Relaxed structures from a DFT study of these cases:
- the reaction Ga* + Cl* + Hacac(g) → Ga(acac)* + HCl(g) at a top Ga atom (originally bonded to 3 N and 2 Cl) on GaN(0001), with three Cl for every four top Ga atoms
- a top Ga atom (originally bonded to 3 N and 2 Cl) carrying 1 acac (the surface has 1 Cl fewer) on GaN(0001), with three Cl for every four top Ga atoms

They can include metastable forms and reference structures, such as a clean host or a free molecule. Learned potentials proposed many of the starting structures, and made any amorphous part.

A slab (C5Cl8Ga48H16N48O2), relaxed in r2SCAN+rVV10 with the first 57 atoms held:
127
Lattice="11.0056 0 0 -5.5028 9.5311 0 0 0 32.5" pbc="T T F"
H 1.829 0.009 6
H -0.906 1.589 6
H 1.829 3.167 6
H 7.332 3.187 6
H 4.597 4.766 6
H 7.332 6.345 6
H 1.829 6.364 6
H -0.906 7.943 6
H 1.829 9.522 6
N 7.339 0.003 7.02
N 4.586 1.589 6.954
N 10.085 1.589 7.02
N 1.836 3.18 7.02
N 7.339 3.174 7.02
N -0.917 4.766 6.954
N 4.582 4.766 7.02
N -3.667 6.357 7.02
N 1.836 6.351 7.02
N -0.921 7.943 7.02
N 4.586 7.943 6.954
N -3.667 9.528 7.02
Ga 3.708 0.068 7.603
Ga 0.917 1.589 7.639
Ga 6.341 1.589 7.603
Ga 3.708 3.109 7.603
Ga -1.795 3.245 7.603
Ga 0.838 4.766 7.603
Ga 6.42 4.766 7.639
Ga -1.795 6.286 7.603
Ga 3.708 6.422 7.603
Ga 0.917 7.943 7.639
Ga 6.341 7.943 7.603
Ga 3.708 9.463 7.603
N 3.668 0 9.56
N 9.171 0 9.56
N 0.917 1.589 9.56
N 6.42 1.589 9.56
N -1.834 3.177 9.56
N 3.668 3.177 9.56
N 0.917 4.766 9.56
N 6.42 4.766 9.56
N -1.834 6.354 9.56
N 3.668 6.354 9.56
N -4.586 7.943 9.56
N 0.917 7.943 9.56
Ga 1.834 0 10.198
Ga 7.337 0 10.198
Ga -0.917 1.589 10.198
Ga 4.586 1.589 10.198
Ga 1.834 3.177 10.198
Ga 7.337 3.177 10.198
Ga -0.917 4.766 10.198
Ga 4.586 4.766 10.198
Ga -3.669 6.354 10.198
Ga 1.834 6.354 10.198
Ga -0.917 7.943 10.198
Ga 4.586 7.943 10.198
N -0.919 1.596 12.141
N 1.833 3.175 12.135
N 7.332 3.172 12.143
N -0.919 4.774 12.118
N 7.304 6.342 12.127
N 1.858 6.356 12.136
N -0.901 7.942 12.133
N -3.65 9.52 12.134
N 7.34 0.003 12.152
N 4.583 1.592 12.165
N 4.577 4.75 12.155
N 4.58 7.96 12.156
Ga 0.915 4.776 12.746
Ga -1.859 6.357 12.724
Ga 9.17 0.02 12.821
Ga 0.926 1.574 12.752
Ga 6.419 1.586 12.82
Ga -1.837 3.198 12.77
Ga 3.651 3.169 12.824
Ga 6.408 4.747 12.81
Ga 3.693 6.355 12.809
Ga -4.588 7.945 12.79
Ga 0.937 7.933 12.788
Ga -1.817 9.521 12.806
N -1.891 6.36 14.631
N 0.937 1.557 14.67
N -1.825 3.247 14.713
N 0.904 4.794 14.673
N 0.96 7.913 14.726
N -4.578 7.952 14.726
N 9.182 0.072 14.803
N 6.419 1.587 14.772
N 3.598 3.158 14.812
N 6.394 4.732 14.751
N 3.723 6.365 14.762
N -1.789 9.494 14.769
Ga -0.877 1.686 15.329
Ga 1.732 3.191 15.342
Ga -0.907 4.852 15.322
Ga 7.309 6.344 15.35
Ga -0.884 7.868 15.318
Ga 4.593 1.597 15.429
Ga 7.347 3.176 15.424
Ga 1.876 6.328 15.389
Ga 4.611 7.982 15.417
Ga -3.643 9.518 15.377
Ga 1.828 9.528 15.447
Ga 4.571 4.741 15.463
O 5.019 3.812 17.062
O 4.727 1.009 17.185
Cl 0.122 2.947 17.153
Cl -0.536 6.507 17.185
Cl 2.413 5.343 17.331
Cl 1.91 0.233 17.525
Cl 7.883 2.761 17.501
Cl 7.36 6.181 17.498
Cl 1.698 9.002 17.543
Cl 4.675 8.101 17.563
C 4.85 3.766 18.344
C 4.666 1.282 18.433
H 4.832 5.902 18.604
H -1.084 8.721 18.825
C 4.679 2.554 18.995
C 4.915 4.993 19.184
C 4.591 0.115 19.365
H 5.885 4.996 19.69
H 5.531 0.04 19.918
H 4.141 4.961 19.951
H 3.79 0.275 20.089
H 4.598 2.597 20.073

A slab (C5Cl8Ga48H16N48O2), relaxed in r2SCAN+rVV10 with the first 57 atoms held:
127
Lattice="11.0056 0 0 -5.5028 9.5311 0 0 0 32.5" pbc="T T F"
H 1.829 0.009 6
H -0.906 1.589 6
H 1.829 3.167 6
H 7.332 3.187 6
H 4.597 4.766 6
H 7.332 6.345 6
H 1.829 6.364 6
H -0.906 7.943 6
H 1.829 9.522 6
N 7.339 0.003 7.02
N 4.586 1.589 6.954
N 10.085 1.589 7.02
N 1.836 3.18 7.02
N 7.339 3.174 7.02
N -0.917 4.766 6.954
N 4.582 4.766 7.02
N -3.667 6.357 7.02
N 1.836 6.351 7.02
N -0.921 7.943 7.02
N 4.586 7.943 6.954
N -3.667 9.528 7.02
Ga 3.708 0.068 7.603
Ga 0.917 1.589 7.639
Ga 6.341 1.589 7.603
Ga 3.708 3.109 7.603
Ga -1.795 3.245 7.603
Ga 0.838 4.766 7.603
Ga 6.42 4.766 7.639
Ga -1.795 6.286 7.603
Ga 3.708 6.422 7.603
Ga 0.917 7.943 7.639
Ga 6.341 7.943 7.603
Ga 3.708 9.463 7.603
N 3.668 0 9.56
N 9.171 0 9.56
N 0.917 1.589 9.56
N 6.42 1.589 9.56
N -1.834 3.177 9.56
N 3.668 3.177 9.56
N 0.917 4.766 9.56
N 6.42 4.766 9.56
N -1.834 6.354 9.56
N 3.668 6.354 9.56
N -4.586 7.943 9.56
N 0.917 7.943 9.56
Ga 1.834 0 10.198
Ga 7.337 0 10.198
Ga -0.917 1.589 10.198
Ga 4.586 1.589 10.198
Ga 1.834 3.177 10.198
Ga 7.337 3.177 10.198
Ga -0.917 4.766 10.198
Ga 4.586 4.766 10.198
Ga -3.669 6.354 10.198
Ga 1.834 6.354 10.198
Ga -0.917 7.943 10.198
Ga 4.586 7.943 10.198
N -0.919 1.596 12.141
N 1.833 3.175 12.135
N 7.332 3.172 12.143
N -0.919 4.773 12.117
N 7.304 6.342 12.127
N 1.858 6.356 12.136
N -0.901 7.942 12.133
N -3.65 9.52 12.134
N 7.341 0.003 12.153
N 4.583 1.591 12.164
N 4.577 4.75 12.155
N 4.58 7.96 12.156
Ga 0.915 4.776 12.746
Ga -1.859 6.357 12.724
Ga 9.17 0.019 12.822
Ga 0.925 1.574 12.752
Ga 6.419 1.585 12.821
Ga -1.837 3.198 12.77
Ga 3.651 3.169 12.824
Ga 6.408 4.747 12.811
Ga 3.693 6.354 12.809
Ga -4.588 7.945 12.789
Ga 0.938 7.933 12.788
Ga -1.817 9.521 12.806
N -1.89 6.36 14.632
N 0.937 1.557 14.67
N -1.826 3.248 14.712
N 0.904 4.793 14.673
N 0.961 7.914 14.727
N -4.578 7.952 14.726
N 9.183 0.072 14.804
N 6.419 1.587 14.773
N 3.598 3.157 14.811
N 6.393 4.732 14.752
N 3.722 6.364 14.761
N -1.789 9.494 14.768
Ga -0.877 1.686 15.329
Ga 1.733 3.191 15.342
Ga -0.907 4.852 15.322
Ga 7.31 6.344 15.349
Ga -0.884 7.869 15.317
Ga 4.593 1.597 15.43
Ga 7.347 3.177 15.425
Ga 1.876 6.327 15.389
Ga 4.611 7.981 15.417
Ga -3.643 9.518 15.376
Ga 1.829 9.528 15.449
Ga 4.569 4.739 15.465
O 5.022 3.794 17.058
O 4.723 0.991 17.182
Cl 0.12 2.946 17.152
Cl -0.526 6.503 17.182
Cl 2.423 5.33 17.327
Cl 1.903 0.231 17.525
Cl 7.887 2.758 17.501
Cl 7.37 6.177 17.498
Cl 1.704 9.002 17.545
Cl 4.676 8.081 17.564
C 4.859 3.747 18.341
C 4.668 1.264 18.429
H 4.839 5.883 18.603
H -1.036 8.698 18.818
C 4.688 2.536 18.992
C 4.932 4.974 19.181
C 4.584 0.098 19.362
H 5.91 4.979 19.672
H 5.494 0.054 19.966
H 3.74 0.236 20.04
H 4.169 4.939 19.959
H 4.613 2.578 20.07

A slab (C5Cl8Ga48H16N48O2), relaxed in r2SCAN+rVV10 with the first 57 atoms held:
127
Lattice="11.0056 0 0 -5.5028 9.5311 0 0 0 32.5" pbc="T T F"
H 1.829 0.009 6
H -0.906 1.589 6
H 1.829 3.167 6
H 7.332 3.187 6
H 4.597 4.766 6
H 7.332 6.345 6
H 1.829 6.364 6
H -0.906 7.943 6
H 1.829 9.522 6
N 7.339 0.003 7.02
N 4.586 1.589 6.954
N 10.085 1.589 7.02
N 1.836 3.18 7.02
N 7.339 3.174 7.02
N -0.917 4.766 6.954
N 4.582 4.766 7.02
N -3.667 6.357 7.02
N 1.836 6.351 7.02
N -0.921 7.943 7.02
N 4.586 7.943 6.954
N -3.667 9.528 7.02
Ga 3.708 0.068 7.603
Ga 0.917 1.589 7.639
Ga 6.341 1.589 7.603
Ga 3.708 3.109 7.603
Ga -1.795 3.245 7.603
Ga 0.838 4.766 7.603
Ga 6.42 4.766 7.639
Ga -1.795 6.286 7.603
Ga 3.708 6.422 7.603
Ga 0.917 7.943 7.639
Ga 6.341 7.943 7.603
Ga 3.708 9.463 7.603
N 3.668 0 9.56
N 9.171 0 9.56
N 0.917 1.589 9.56
N 6.42 1.589 9.56
N -1.834 3.177 9.56
N 3.668 3.177 9.56
N 0.917 4.766 9.56
N 6.42 4.766 9.56
N -1.834 6.354 9.56
N 3.668 6.354 9.56
N -4.586 7.943 9.56
N 0.917 7.943 9.56
Ga 1.834 0 10.198
Ga 7.337 0 10.198
Ga -0.917 1.589 10.198
Ga 4.586 1.589 10.198
Ga 1.834 3.177 10.198
Ga 7.337 3.177 10.198
Ga -0.917 4.766 10.198
Ga 4.586 4.766 10.198
Ga -3.669 6.354 10.198
Ga 1.834 6.354 10.198
Ga -0.917 7.943 10.198
Ga 4.586 7.943 10.198
N 1.858 0.001 12.135
N 7.305 0.007 12.128
N 10.089 1.581 12.115
N 1.833 3.174 12.134
N 7.33 3.186 12.143
N -0.921 4.758 12.143
N 1.852 6.369 12.134
N 4.599 7.943 12.136
N 4.575 1.604 12.157
N 4.585 4.763 12.162
N -3.665 6.346 12.153
N -0.921 7.926 12.154
Ga 0.925 4.779 12.746
Ga 3.644 9.529 12.727
Ga 3.693 0.001 12.809
Ga 0.915 1.577 12.751
Ga 6.407 1.606 12.807
Ga 3.652 3.185 12.823
Ga 9.167 3.157 12.769
Ga 6.419 4.768 12.827
Ga -1.835 6.335 12.822
Ga 3.684 6.366 12.807
Ga 0.915 7.94 12.796
Ga -4.566 7.951 12.783
N 3.614 9.529 14.634
N 0.903 1.56 14.675
N 9.177 3.108 14.71
N 0.938 4.795 14.666
N 0.924 7.932 14.73
N -4.541 7.971 14.724
N 6.394 1.621 14.751
N 3.599 3.198 14.81
N 6.418 4.767 14.778
N -1.822 6.285 14.804
N 3.713 6.391 14.768
N -1.781 9.521 14.761
Ga 10.099 1.507 15.327
Ga 1.734 3.162 15.341
Ga -0.876 4.669 15.321
Ga 4.62 8.016 15.318
Ga 1.875 0.026 15.389
Ga 7.311 0.011 15.352
Ga 7.346 3.176 15.427
Ga 4.592 4.757 15.434
Ga 1.859 6.365 15.377
Ga 7.332 6.357 15.448
Ga -0.893 7.906 15.421
Ga 4.57 1.615 15.463
O 5.017 2.564 17.059
Cl 0.108 3.396 17.146
O 4.709 5.371 17.184
Cl 4.98 9.363 17.186
Cl 2.418 1.024 17.327
Cl 7.372 0.164 17.501
Cl 7.881 3.578 17.506
Cl 1.88 6.107 17.525
Cl -3.797 6.867 17.547
Cl -0.835 7.818 17.567
C 4.855 2.612 18.342
C 4.65 5.096 18.431
H 4.808 0.478 18.614
H 4.375 7.183 18.823
C 4.673 3.823 18.993
C 4.943 1.389 19.184
C 4.568 6.262 19.363
H 5.943 1.365 19.628
H 5.514 6.354 19.902
H 4.219 1.44 19.997
H 4.597 3.78 20.071
H 3.78 6.092 20.098

A slab (C5Cl8Ga48H16N48O2), relaxed in r2SCAN+rVV10 with the first 57 atoms held:
127
Lattice="11.0056 0 0 -5.5028 9.5311 0 0 0 32.5" pbc="T T F"
H 1.829 0.009 6
H -0.906 1.589 6
H 1.829 3.167 6
H 7.332 3.187 6
H 4.597 4.766 6
H 7.332 6.345 6
H 1.829 6.364 6
H -0.906 7.943 6
H 1.829 9.522 6
N 7.339 0.003 7.02
N 4.586 1.589 6.954
N 10.085 1.589 7.02
N 1.836 3.18 7.02
N 7.339 3.174 7.02
N -0.917 4.766 6.954
N 4.582 4.766 7.02
N -3.667 6.357 7.02
N 1.836 6.351 7.02
N -0.921 7.943 7.02
N 4.586 7.943 6.954
N -3.667 9.528 7.02
Ga 3.708 0.068 7.603
Ga 0.917 1.589 7.639
Ga 6.341 1.589 7.603
Ga 3.708 3.109 7.603
Ga -1.795 3.245 7.603
Ga 0.838 4.766 7.603
Ga 6.42 4.766 7.639
Ga -1.795 6.286 7.603
Ga 3.708 6.422 7.603
Ga 0.917 7.943 7.639
Ga 6.341 7.943 7.603
Ga 3.708 9.463 7.603
N 3.668 0 9.56
N 9.171 0 9.56
N 0.917 1.589 9.56
N 6.42 1.589 9.56
N -1.834 3.177 9.56
N 3.668 3.177 9.56
N 0.917 4.766 9.56
N 6.42 4.766 9.56
N -1.834 6.354 9.56
N 3.668 6.354 9.56
N -4.586 7.943 9.56
N 0.917 7.943 9.56
Ga 1.834 0 10.198
Ga 7.337 0 10.198
Ga -0.917 1.589 10.198
Ga 4.586 1.589 10.198
Ga 1.834 3.177 10.198
Ga 7.337 3.177 10.198
Ga -0.917 4.766 10.198
Ga 4.586 4.766 10.198
Ga -3.669 6.354 10.198
Ga 1.834 6.354 10.198
Ga -0.917 7.943 10.198
Ga 4.586 7.943 10.198
N 1.843 0 12.129
N 4.586 1.58 12.136
N 10.082 1.589 12.113
N 1.851 3.173 12.129
N 7.318 3.186 12.126
N -0.902 4.766 12.146
N 1.817 9.52 12.136
N 4.574 4.784 12.158
N -3.661 6.344 12.15
N 1.842 6.37 12.16
N -0.925 7.925 12.159
N 4.589 7.95 12.158
Ga 0.912 1.588 12.733
Ga 9.157 3.175 12.738
Ga 9.152 0.015 12.773
Ga 6.418 1.586 12.78
Ga 3.688 3.167 12.793
Ga 0.944 4.761 12.776
Ga 6.407 4.769 12.803
Ga -1.833 6.332 12.827
Ga 3.67 6.377 12.839
Ga -4.57 7.945 12.78
Ga 0.901 7.943 12.829
Ga -1.829 9.527 12.8
N 0.894 1.592 14.646
N 9.125 0.059 14.704
N 6.415 1.599 14.704
N 3.707 3.157 14.738
N 9.143 3.163 14.655
N 0.985 4.738 14.718
N 6.395 4.768 14.744
N -4.547 7.957 14.717
N -1.836 9.513 14.744
N -1.828 6.272 14.82
N 3.679 6.425 14.845
N 0.873 7.944 14.783
Ga -0.904 1.617 15.324
Ga 1.865 3.112 15.339
Ga 7.328 3.179 15.343
Ga -0.855 4.665 15.326
Ga 7.274 0.019 15.431
Ga 1.822 0.051 15.358
Ga 4.578 4.774 15.422
Ga 7.31 6.343 15.43
Ga 1.814 6.368 15.442
Ga -0.957 7.914 15.446
Ga 4.614 8.064 15.356
Ga 4.602 1.543 15.45
O 5.622 0.798 17.008
O 2.516 8.844 17.034
Cl 2.548 1.646 17.143
Cl -0.31 3.302 17.164
Cl 5.394 9.395 17.162
Cl 7.522 3.099 17.508
Cl 4.144 4.529 17.541
Cl 1.252 6.101 17.531
Cl 6.736 6.403 17.521
Cl -1.506 7.923 17.552
C 5.759 0.773 18.296
C 2.275 8.845 18.301
H 3.757 7.319 18.592
H 4.556 2.477 18.758
C 6.756 0.022 18.909
C 4.842 1.525 19.192
C 3.224 8.076 19.162
H 3.936 0.934 19.349
H 3.955 8.767 19.591
H 2.685 7.603 19.982
H 1.236 9.529 19.989
H 5.32 1.688 20.154
